Relaxed structures: F-43m InSb(110) on P4mm BaTiO3(110)

3 cells of InSb(110) on 4 of BaTiO3(110), with [1-1-2] along [001]; the film is strained by +1.0% and −0.5% in the plane and −0.2% along its normal. The learned potential PET-MAD placed the film on the substrate, for up to three pairs of terminations. DFT then relaxed up to 6 Å on each side of the interface, with the rest of the substrate held and the rest of the film rigid, and the same atoms of each slab alone.

The strained slab of F-43m InSb(110) alone (30 In and 30 Sb atoms), relaxed in r2SCAN+rVV10:
60
Lattice="8.0758 0 0 0 11.2463 0 0 0 34.56" pbc="T T F"
Sb 4.536 2.281 6.652
Sb 7.225 6.032 6.655
Sb 1.842 9.782 6.654
In 2.07 1.209 7.479
In 4.761 4.954 7.479
In 7.453 8.706 7.479
In 5.668 1.52 9.147
In 0.285 5.269 9.148
In 2.976 9.017 9.147
Sb 0.285 2.438 9.253
Sb 2.978 6.187 9.253
Sb 5.669 9.936 9.253
In 1.689 1.49 11.52
Sb 4.371 2.415 11.52
In 4.381 5.239 11.52
Sb 7.063 6.164 11.52
In 7.073 8.988 11.52
Sb 1.679 9.913 11.52
In 5.727 1.49 13.824
Sb 0.333 2.415 13.824
In 0.343 5.239 13.824
Sb 3.025 6.164 13.824
In 3.035 8.988 13.824
Sb 5.717 9.913 13.824
In 1.689 1.49 16.128
Sb 4.371 2.415 16.128
In 4.381 5.239 16.128
Sb 7.063 6.164 16.128
In 7.073 8.988 16.128
Sb 1.679 9.913 16.128
In 5.727 1.49 18.432
Sb 0.333 2.415 18.432
In 0.343 5.239 18.432
Sb 3.025 6.164 18.432
In 3.035 8.988 18.432
Sb 5.717 9.913 18.432
In 1.689 1.49 20.736
Sb 4.371 2.415 20.736
In 4.381 5.239 20.736
Sb 7.063 6.164 20.736
In 7.073 8.988 20.736
Sb 1.679 9.913 20.736
In 5.727 1.49 23.04
Sb 0.333 2.415 23.04
In 0.343 5.239 23.04
Sb 3.025 6.164 23.04
In 3.035 8.988 23.04
Sb 5.717 9.913 23.04
Sb 4.332 2.438 25.314
Sb 7.024 6.186 25.314
Sb 1.64 9.935 25.314
In 1.646 1.516 25.399
In 4.338 5.264 25.399
In 7.03 9.013 25.399
In 6.112 1.204 27.077
In 0.728 4.953 27.077
In 3.42 8.701 27.077
Sb 0.494 2.283 27.894
Sb 3.186 6.032 27.894
Sb 5.878 9.781 27.894
